Relaxed surfaces of Zr6ON (R32)

Miller indices refer to the conventional cell with roughly a = 5.7 Å, c = 31.4 Å. A slab's termination, or an adsorbate's site, needn't be the most stable one. Unless it was free, the lattice is the bulk crystal's, which may come from another functional.

A (0001) slab with OH added as an adsorbate (HN6O7Zr36), relaxed in RPBE with the first 24 atoms held:
50
Lattice="0 9.8617 0 -8.5405 4.9309 0 0 0 24.2186" pbc="T T F"
O 0 0 6.622
O -2.847 4.931 6.622
O -5.694 9.862 6.622
Zr -1.969 3.319 7.618
Zr -4.682 4.976 7.618
Zr -7.584 6.497 7.618
Zr -1.89 6.497 7.618
Zr -4.816 8.25 7.618
Zr -7.529 9.907 7.618
Zr -1.835 9.907 7.618
Zr -4.737 11.428 7.618
Zr -7.662 13.181 7.618
O -2.847 1.644 8.872
O -5.694 6.574 8.872
O 0 6.574 8.872
Zr -0.968 1.576 10.214
Zr -3.728 3.305 10.214
Zr -6.691 4.981 10.214
Zr -0.998 4.981 10.214
Zr -3.815 6.507 10.214
Zr -6.575 8.235 10.214
Zr -0.881 8.235 10.214
Zr -3.845 9.912 10.214
Zr -6.661 11.438 10.214
N -8.533 4.929 11.527
N -2.843 4.927 11.526
N -5.696 9.868 11.523
Zr -1.871 3.342 12.883
Zr -4.695 4.857 12.895
Zr -7.673 6.564 12.892
Zr -1.982 6.571 12.866
Zr -4.713 8.293 12.864
Zr -7.537 9.789 12.891
Zr -1.851 9.802 12.863
Zr -4.831 11.497 12.892
Zr -7.562 13.218 12.897
N -2.86 8.241 14.127
N -0.001 3.295 14.156
N -5.701 13.148 14.166
Zr -0.916 4.907 15.398
Zr -3.755 6.655 15.411
Zr -1.052 8.199 15.412
Zr -3.767 9.816 15.436
Zr -0.92 1.748 15.474
Zr -3.892 3.279 15.473
Zr -6.596 4.893 15.475
Zr -6.727 8.202 15.48
Zr -6.614 11.591 15.475
O -7.596 6.511 16.788
H -7.619 6.561 17.759

A (0001) slab with OH added as an adsorbate (HN6O7Zr36), relaxed in RPBE with the first 24 atoms held:
50
Lattice="0 9.8617 0 -8.5405 4.9309 0 0 0 24.2186" pbc="T T F"
O 0 0 6.622
O -2.847 4.931 6.622
O -5.694 9.862 6.622
Zr -1.969 3.319 7.618
Zr -4.682 4.976 7.618
Zr -7.584 6.497 7.618
Zr -1.89 6.497 7.618
Zr -4.816 8.25 7.618
Zr -7.529 9.907 7.618
Zr -1.835 9.907 7.618
Zr -4.737 11.428 7.618
Zr -7.662 13.181 7.618
O -2.847 1.644 8.872
O -5.694 6.574 8.872
O 0 6.574 8.872
Zr -0.968 1.576 10.214
Zr -3.728 3.305 10.214
Zr -6.691 4.981 10.214
Zr -0.998 4.981 10.214
Zr -3.815 6.507 10.214
Zr -6.575 8.235 10.214
Zr -0.881 8.235 10.214
Zr -3.845 9.912 10.214
Zr -6.661 11.438 10.214
N -2.844 4.935 11.525
N -5.699 9.863 11.526
N -8.539 14.788 11.525
Zr -1.874 3.351 12.883
Zr -4.689 4.868 12.897
Zr -7.674 6.557 12.897
Zr -1.984 6.575 12.874
Zr -4.719 8.298 12.897
Zr -7.549 9.787 12.874
Zr -1.855 9.81 12.883
Zr -4.811 11.495 12.883
Zr -7.548 13.223 12.874
N -5.686 3.296 14.15
N -8.537 8.207 14.15
N -2.858 8.221 14.15
Zr -0.91 4.908 15.388
Zr -0.989 8.197 15.388
Zr -6.642 11.551 15.388
Zr -0.945 1.771 15.485
Zr -3.908 3.227 15.484
Zr -6.606 4.868 15.453
Zr -3.76 6.638 15.453
Zr -6.715 8.217 15.453
Zr -3.688 9.796 15.483
O -2.847 1.644 16.774
H -2.848 1.643 17.747

A (0001) slab with OH added as an adsorbate (HN6O7Zr36), relaxed in RPBE with the first 24 atoms held:
50
Lattice="0 9.8617 0 -8.5405 4.9309 0 0 0 24.2186" pbc="T T F"
O 0 0 6.622
O -2.847 4.931 6.622
O -5.694 9.862 6.622
Zr -1.969 3.319 7.618
Zr -4.682 4.976 7.618
Zr -7.584 6.497 7.618
Zr -1.89 6.497 7.618
Zr -4.816 8.25 7.618
Zr -7.529 9.907 7.618
Zr -1.835 9.907 7.618
Zr -4.737 11.428 7.618
Zr -7.662 13.181 7.618
O -2.847 1.644 8.872
O -5.694 6.574 8.872
O 0 6.574 8.872
Zr -0.968 1.576 10.214
Zr -3.728 3.305 10.214
Zr -6.691 4.981 10.214
Zr -0.998 4.981 10.214
Zr -3.815 6.507 10.214
Zr -6.575 8.235 10.214
Zr -0.881 8.235 10.214
Zr -3.845 9.912 10.214
Zr -6.661 11.438 10.214
N -8.533 4.926 11.529
N -2.855 4.927 11.529
N -5.693 9.87 11.529
Zr -1.862 3.354 12.87
Zr -4.698 4.861 12.91
Zr -7.667 6.572 12.87
Zr -1.976 6.559 12.871
Zr -4.719 8.294 12.872
Zr -7.552 9.798 12.87
Zr -1.845 9.801 12.872
Zr -4.829 11.5 12.91
Zr -7.554 13.225 12.91
N 0 3.287 14.132
N -2.847 8.218 14.124
N -5.693 3.287 14.185
Zr -0.911 1.719 15.44
Zr -0.903 4.861 15.44
Zr -3.767 6.66 15.415
Zr -6.726 8.214 15.44
Zr -1.037 8.2 15.415
Zr -3.736 9.795 15.415
Zr -3.828 3.278 15.469
Zr -6.619 4.908 15.469
Zr -6.634 11.538 15.469
O -5.694 3.288 16.817
H -5.695 3.289 17.789

A (11-26) slab with OH added as an adsorbate (HN8O9Zr48), relaxed in RPBE with the first 32 atoms held:
66
Lattice="9.8617 0 0 3.2872 11.9976 0 0 0 24.0216" pbc="T T F"
O 1.644 4.019 6.565
N 6.613 9.896 7.083
N 9.815 0.454 7.347
Zr 1.485 2.066 7.276
O 4.936 6.337 7.312
Zr 6.548 7.912 7.315
Zr 9.924 8.025 7.427
Zr 4.88 2.037 7.453
Zr 8.213 1.952 7.46
Zr 3.269 7.971 7.473
Zr 3.256 4.819 7.648
Zr 9.899 4.776 7.73
Zr 4.86 10.853 7.698
Zr 6.448 4.738 7.803
Zr 11.624 10.765 7.776
Zr 8.271 10.895 7.764
O 6.574 2.737 8.764
N 11.505 8.721 8.756
Zr 6.507 0.664 9.781
Zr 9.912 0.679 9.755
Zr 4.998 6.686 9.793
Zr 11.456 6.7 9.767
Zr 3.305 0.623 9.857
Zr 8.201 6.645 9.869
O 9.862 5.046 10.008
N 8.218 11.059 10.016
Zr 9.862 9.482 10.144
Zr 1.608 3.431 10.239
Zr 4.966 3.431 10.239
Zr 8.218 3.461 10.185
Zr 3.211 9.419 10.26
Zr 6.65 9.419 10.26
O 1.624 1.386 11.242
N 6.563 7.381 11.257
Zr 9.929 5.316 12.296
Zr 6.511 5.358 12.302
Zr 4.863 11.309 12.269
Zr 8.272 11.306 12.257
Zr 3.27 5.287 12.405
Zr 11.523 11.267 12.383
O 4.927 3.685 12.534
N 3.304 9.704 12.539
Zr 3.258 2.089 12.737
Zr 9.892 2.078 12.73
Zr 4.922 8.1 12.703
Zr 8.14 8.058 12.744
Zr 6.514 2.077 12.753
Zr 11.556 8.085 12.782
O 6.566 0.013 13.767
N 11.477 6.007 13.765
Zr 1.506 3.974 14.73
Zr 8.267 4.001 14.659
Zr 3.303 9.969 14.736
Zr 6.683 9.954 14.734
Zr 4.94 3.965 14.756
Zr 9.723 9.938 14.755
Zr 1.568 0.712 15.059
Zr 4.906 0.713 15.146
Zr 8.181 0.802 15.073
Zr 3.199 6.665 15.145
Zr 9.841 6.75 15.108
O 9.817 2.325 15.187
Zr 6.62 6.818 15.178
N 8.218 8.318 15.167
O 4.95 5.792 16.289
H 4.924 5.573 17.237

A (11-26) slab with OH added as an adsorbate (HN8O9Zr48), relaxed in RPBE with the first 32 atoms held:
66
Lattice="9.8617 0 0 3.2872 11.9976 0 0 0 24.0216" pbc="T T F"
O 1.644 4.019 6.565
N 6.613 9.896 7.083
N 9.815 0.454 7.347
Zr 1.485 2.066 7.276
O 4.936 6.337 7.312
Zr 6.548 7.912 7.315
Zr 9.924 8.025 7.427
Zr 4.88 2.037 7.453
Zr 8.213 1.952 7.46
Zr 3.269 7.971 7.473
Zr 3.256 4.819 7.648
Zr 9.899 4.776 7.73
Zr 4.86 10.853 7.698
Zr 6.448 4.738 7.803
Zr 11.624 10.765 7.776
Zr 8.271 10.895 7.764
O 6.574 2.737 8.764
N 11.505 8.721 8.756
Zr 6.507 0.664 9.781
Zr 9.912 0.679 9.755
Zr 4.998 6.686 9.793
Zr 11.456 6.7 9.767
Zr 3.305 0.623 9.857
Zr 8.201 6.645 9.869
O 9.862 5.046 10.008
N 8.218 11.059 10.016
Zr 9.862 9.482 10.144
Zr 1.608 3.431 10.239
Zr 4.966 3.431 10.239
Zr 8.218 3.461 10.185
Zr 3.211 9.419 10.26
Zr 6.65 9.419 10.26
O 1.62 1.388 11.243
N 6.57 7.377 11.244
Zr 6.511 5.347 12.277
Zr 9.932 5.318 12.304
Zr 4.866 11.311 12.261
Zr 8.267 11.296 12.264
Zr 3.273 5.292 12.4
Zr 11.527 11.269 12.432
O 4.924 3.696 12.523
N 3.297 9.702 12.535
Zr 3.249 2.107 12.723
Zr 9.88 2.092 12.721
Zr 8.142 8.048 12.733
Zr 4.923 8.097 12.671
Zr 6.494 2.078 12.804
Zr 11.566 8.078 12.8
O 6.551 0.001 13.784
N 11.492 5.996 13.774
Zr 1.534 3.975 14.741
Zr 8.25 3.996 14.688
Zr 6.652 9.929 14.688
Zr 3.392 9.953 14.728
Zr 4.918 3.963 14.778
Zr 9.683 9.928 14.82
Zr 1.556 0.688 15.071
Zr 4.835 0.72 15.135
Zr 8.218 0.815 15.138
Zr 3.236 6.658 15.15
Zr 6.616 6.772 15.106
Zr 9.859 6.769 15.1
O 9.811 2.315 15.172
N 8.211 8.319 15.167
O 9.874 11.801 16.328
H 9.911 11.674 17.289

A (0001) slab with N added as an adsorbate (N7O6Zr36), relaxed in RPBE with the first 24 atoms held:
49
Lattice="0 9.8617 0 -8.5405 4.9309 0 0 0 24.2186" pbc="T T F"
O 0 0 6.622
O -2.847 4.931 6.622
O -5.694 9.862 6.622
Zr -1.969 3.319 7.618
Zr -4.682 4.976 7.618
Zr -7.584 6.497 7.618
Zr -1.89 6.497 7.618
Zr -4.816 8.25 7.618
Zr -7.529 9.907 7.618
Zr -1.835 9.907 7.618
Zr -4.737 11.428 7.618
Zr -7.662 13.181 7.618
O -2.847 1.644 8.872
O -5.694 6.574 8.872
O 0 6.574 8.872
Zr -0.968 1.576 10.214
Zr -3.728 3.305 10.214
Zr -6.691 4.981 10.214
Zr -0.998 4.981 10.214
Zr -3.815 6.507 10.214
Zr -6.575 8.235 10.214
Zr -0.881 8.235 10.214
Zr -3.845 9.912 10.214
Zr -6.661 11.438 10.214
N -2.84 4.926 11.528
N 0 9.846 11.519
N -5.692 9.88 11.52
Zr -7.667 6.589 12.796
Zr -4.706 8.291 12.845
Zr -1.87 3.343 12.882
Zr -4.701 4.872 12.9
Zr -1.969 6.568 12.868
Zr -7.526 9.801 12.9
Zr -1.842 9.793 12.858
Zr -4.819 11.503 12.881
Zr -7.553 13.238 12.912
N -2.859 8.235 14.128
N -5.689 3.294 14.165
N -8.517 8.19 14.165
Zr -0.93 4.912 15.396
Zr -3.737 6.654 15.429
Zr -1.055 8.19 15.431
Zr -3.776 9.815 15.412
Zr -0.892 1.73 15.515
Zr -3.89 3.281 15.475
Zr -6.744 8.184 15.541
Zr -6.61 11.587 15.462
Zr -6.601 4.878 15.569
N -7.587 6.523 16.425

A (0001) slab with N added as an adsorbate (N7O6Zr36), relaxed in RPBE with the first 24 atoms held:
49
Lattice="0 9.8617 0 -8.5405 4.9309 0 0 0 24.2186" pbc="T T F"
O 0 0 6.622
O -2.847 4.931 6.622
O -5.694 9.862 6.622
Zr -1.969 3.319 7.618
Zr -4.682 4.976 7.618
Zr -7.584 6.497 7.618
Zr -1.89 6.497 7.618
Zr -4.816 8.25 7.618
Zr -7.529 9.907 7.618
Zr -1.835 9.907 7.618
Zr -4.737 11.428 7.618
Zr -7.662 13.181 7.618
O -2.847 1.644 8.872
O -5.694 6.574 8.872
O 0 6.574 8.872
Zr -0.968 1.576 10.214
Zr -3.728 3.305 10.214
Zr -6.691 4.981 10.214
Zr -0.998 4.981 10.214
Zr -3.815 6.507 10.214
Zr -6.575 8.235 10.214
Zr -0.881 8.235 10.214
Zr -3.845 9.912 10.214
Zr -6.661 11.438 10.214
N -2.846 4.941 11.52
N -5.703 9.858 11.52
N -8.532 14.787 11.52
Zr -1.859 3.345 12.857
Zr -4.684 4.87 12.915
Zr -7.674 6.552 12.915
Zr -1.981 6.572 12.866
Zr -4.722 8.301 12.915
Zr -7.547 9.791 12.866
Zr -1.867 9.799 12.857
Zr -4.814 11.51 12.857
Zr -7.552 13.223 12.866
N -5.673 3.285 14.152
N -0.012 3.271 14.152
N -2.855 8.237 14.152
Zr -0.946 4.895 15.365
Zr -0.981 8.234 15.365
Zr -6.613 11.526 15.365
Zr -6.606 4.835 15.45
Zr -3.731 6.654 15.45
Zr -6.744 8.234 15.45
Zr -1.002 1.741 15.574
Zr -3.854 3.193 15.574
Zr -3.685 9.859 15.574
N -2.847 1.644 16.483

A (0001) slab with N added as an adsorbate (N7O6Zr36), relaxed in RPBE with the first 24 atoms held:
49
Lattice="0 9.8617 0 -8.5405 4.9309 0 0 0 24.2186" pbc="T T F"
Zr -0.922 1.72 6.312
Zr -3.876 3.272 6.312
Zr -6.589 4.87 6.312
Zr -0.896 4.87 6.312
Zr -3.769 6.651 6.312
Zr -6.722 8.203 6.312
Zr -1.029 8.203 6.312
Zr -3.743 9.8 6.312
Zr -6.616 11.582 6.312
N -5.694 3.287 7.603
N 0 3.287 7.603
N -2.847 8.218 7.603
Zr -1.854 3.363 8.877
Zr -4.701 4.855 8.877
Zr -7.679 6.574 8.877
Zr -1.986 6.574 8.877
Zr -4.701 8.294 8.877
Zr -7.548 9.786 8.877
Zr -1.854 9.786 8.877
Zr -4.832 11.505 8.877
Zr -7.548 13.225 8.877
N 0 0 10.205
N -2.847 4.931 10.205
N -5.694 9.862 10.205
Zr -3.716 3.321 11.539
Zr -6.711 4.983 11.539
Zr -3.82 6.502 11.527
Zr -0.874 8.233 11.527
Zr -3.846 9.92 11.527
Zr -6.653 11.42 11.539
Zr -0.953 1.564 11.566
Zr -1.016 4.974 11.566
Zr -6.572 8.254 11.566
O -5.683 6.609 12.831
O -0.035 6.566 12.831
O -2.822 11.479 12.831
Zr -2.006 3.298 14.138
Zr -4.697 4.946 14.065
Zr -7.547 6.475 14.139
Zr -7.527 9.95 14.139
Zr -4.755 11.457 14.065
Zr -7.628 13.182 14.065
Zr -1.956 6.556 14.255
Zr -4.731 8.277 14.254
Zr -1.853 9.821 14.255
O -8.487 4.917 15.128
O -2.885 4.891 15.128
N -2.847 8.218 15.077
O -5.708 9.915 15.128

A (11-26) slab with N added as an adsorbate (N9O8Zr48), relaxed in RPBE with the first 32 atoms held:
65
Lattice="9.8617 0 0 3.2872 11.9976 0 0 0 24.0216" pbc="T T F"
O 1.644 4.019 6.565
N 6.613 9.896 7.083
N 9.815 0.454 7.347
Zr 1.485 2.066 7.276
O 4.936 6.337 7.312
Zr 6.548 7.912 7.315
Zr 9.924 8.025 7.427
Zr 4.88 2.037 7.453
Zr 8.213 1.952 7.46
Zr 3.269 7.971 7.473
Zr 3.256 4.819 7.648
Zr 9.899 4.776 7.73
Zr 4.86 10.853 7.698
Zr 6.448 4.738 7.803
Zr 11.624 10.765 7.776
Zr 8.271 10.895 7.764
O 6.574 2.737 8.764
N 11.505 8.721 8.756
Zr 6.507 0.664 9.781
Zr 9.912 0.679 9.755
Zr 4.998 6.686 9.793
Zr 11.456 6.7 9.767
Zr 3.305 0.623 9.857
Zr 8.201 6.645 9.869
O 9.862 5.046 10.008
N 8.218 11.059 10.016
Zr 9.862 9.482 10.144
Zr 1.608 3.431 10.239
Zr 4.966 3.431 10.239
Zr 8.218 3.461 10.185
Zr 3.211 9.419 10.26
Zr 6.65 9.419 10.26
O 1.625 1.394 11.241
N 6.563 7.386 11.255
Zr 9.926 5.318 12.308
Zr 6.497 5.36 12.301
Zr 4.855 11.326 12.261
Zr 8.273 11.311 12.261
Zr 3.268 5.284 12.39
Zr 11.533 11.269 12.418
O 4.921 3.703 12.522
N 3.312 9.707 12.547
Zr 9.884 2.089 12.726
Zr 8.164 8.05 12.744
Zr 4.947 8.118 12.687
Zr 3.254 2.095 12.752
Zr 6.501 2.088 12.765
Zr 11.553 8.076 12.792
O 6.555 0.015 13.777
N 1.644 6.001 13.796
Zr 1.522 3.976 14.747
Zr 8.267 3.984 14.668
Zr 3.398 9.881 14.746
Zr 6.601 9.899 14.729
Zr 4.943 3.951 14.774
Zr 9.684 9.951 14.775
Zr 1.548 0.706 15.041
Zr 8.175 0.817 15.077
Zr 3.319 6.73 15.085
Zr 9.861 6.756 15.092
N 4.96 8.322 15.099
Zr 4.909 0.725 15.158
O 9.82 2.328 15.197
Zr 6.571 6.871 15.175
N 8.203 8.315 15.169

A (11-26) slab with N added as an adsorbate (N9O8Zr48), relaxed in RPBE with the first 32 atoms held:
65
Lattice="9.8617 0 0 3.2872 11.9976 0 0 0 24.0216" pbc="T T F"
O 9.838 2.318 6.329
N 8.229 8.323 6.342
Zr 4.922 0.706 6.383
Zr 3.264 6.658 6.407
Zr 6.637 6.764 6.407
Zr 9.874 6.77 6.421
Zr 1.593 0.716 6.453
Zr 8.206 0.782 6.455
Zr 1.532 3.984 6.786
Zr 4.945 3.966 6.76
Zr 8.259 3.993 6.83
Zr 6.689 9.944 6.776
Zr 9.725 9.945 6.772
Zr 3.313 9.975 6.795
O 6.578 0.016 7.767
N 11.499 6 7.759
Zr 3.287 2.11 8.831
Zr 6.539 2.08 8.776
Zr 9.897 2.08 8.776
Zr 8.142 8.068 8.756
Zr 11.581 8.068 8.756
Zr 4.931 8.131 8.872
O 4.931 3.695 9.007
N 3.287 9.708 9
Zr 3.27 5.294 9.146
Zr 6.525 5.349 9.249
Zr 9.929 5.335 9.222
Zr 4.864 11.311 9.235
Zr 11.523 11.27 9.159
Zr 8.268 11.325 9.261
O 1.644 1.386 10.252
N 6.574 7.37 10.26
Zr 1.593 3.417 11.256
Zr 4.951 3.467 11.277
Zr 8.222 3.455 11.311
Zr 6.675 9.408 11.297
Zr 3.224 9.457 11.256
Zr 9.871 9.47 11.376
O 9.857 5.028 11.527
N 8.201 11.054 11.543
Zr 3.329 0.674 11.704
Zr 6.526 0.652 11.725
Zr 8.19 6.631 11.703
Zr 4.994 6.709 11.744
Zr 9.905 0.677 11.752
Zr 11.494 6.661 11.769
O 6.564 2.768 12.717
N 11.523 8.732 12.756
Zr 6.608 4.811 13.719
Zr 11.631 10.771 13.743
Zr 9.84 4.844 13.805
Zr 4.857 10.867 13.816
Zr 8.292 10.896 13.786
Zr 3.292 4.844 13.875
Zr 8.208 1.963 14.037
Zr 3.242 7.977 14.044
Zr 4.916 2.052 14.059
Zr 9.868 7.972 14.051
N 9.813 0.463 14.169
Zr 1.485 2.059 14.247
O 4.946 6.384 14.222
N 8.227 6.381 14.151
Zr 6.597 7.861 14.209
N 6.608 9.895 14.378
O 1.652 4.017 14.9

A (0001) slab with CO added as an adsorbate (CN2O3Zr12), relaxed in RPBE with the first 9 atoms held:
18
Lattice="5.6937 0 0 -2.8468 4.9309 0 0 0 24.2186" pbc="T T F"
O 0 0 6.622
Zr 3.859 0.045 7.618
Zr 0.957 1.566 7.618
Zr 3.725 3.319 7.618
O 2.847 1.644 8.872
Zr 1.849 0.05 10.214
Zr 4.726 1.576 10.214
Zr 1.965 3.305 10.214
N 0 0 11.514
Zr -1.854 3.346 12.829
Zr 0.995 4.882 12.833
Zr 0.841 1.638 12.893
N -0.006 3.287 14.163
Zr 1.869 3.351 15.421
Zr -0.848 4.928 15.424
Zr -0.864 1.796 15.694
C -1.888 3.372 16.658
O -2.559 4.577 16.84

A (0001) slab with CO added as an adsorbate (CN2O3Zr12), relaxed in RPBE with the first 9 atoms held:
18
Lattice="5.6937 0 0 -2.8468 4.9309 0 0 0 24.2186" pbc="T T F"
O 0 0 6.622
Zr 3.859 0.045 7.618
Zr 0.957 1.566 7.618
Zr 3.725 3.319 7.618
O 2.847 1.644 8.872
Zr 1.849 0.05 10.214
Zr 4.726 1.576 10.214
Zr 1.965 3.305 10.214
N 0 0 11.514
Zr 0.994 4.867 12.84
Zr 0.843 1.645 12.877
Zr -1.858 3.337 12.858
N -0.025 3.276 14.172
Zr 1.949 0.005 15.425
Zr 1.856 3.375 15.439
Zr -0.864 1.693 15.713
C 0.039 0.035 16.669
O -2.112 3.768 16.875
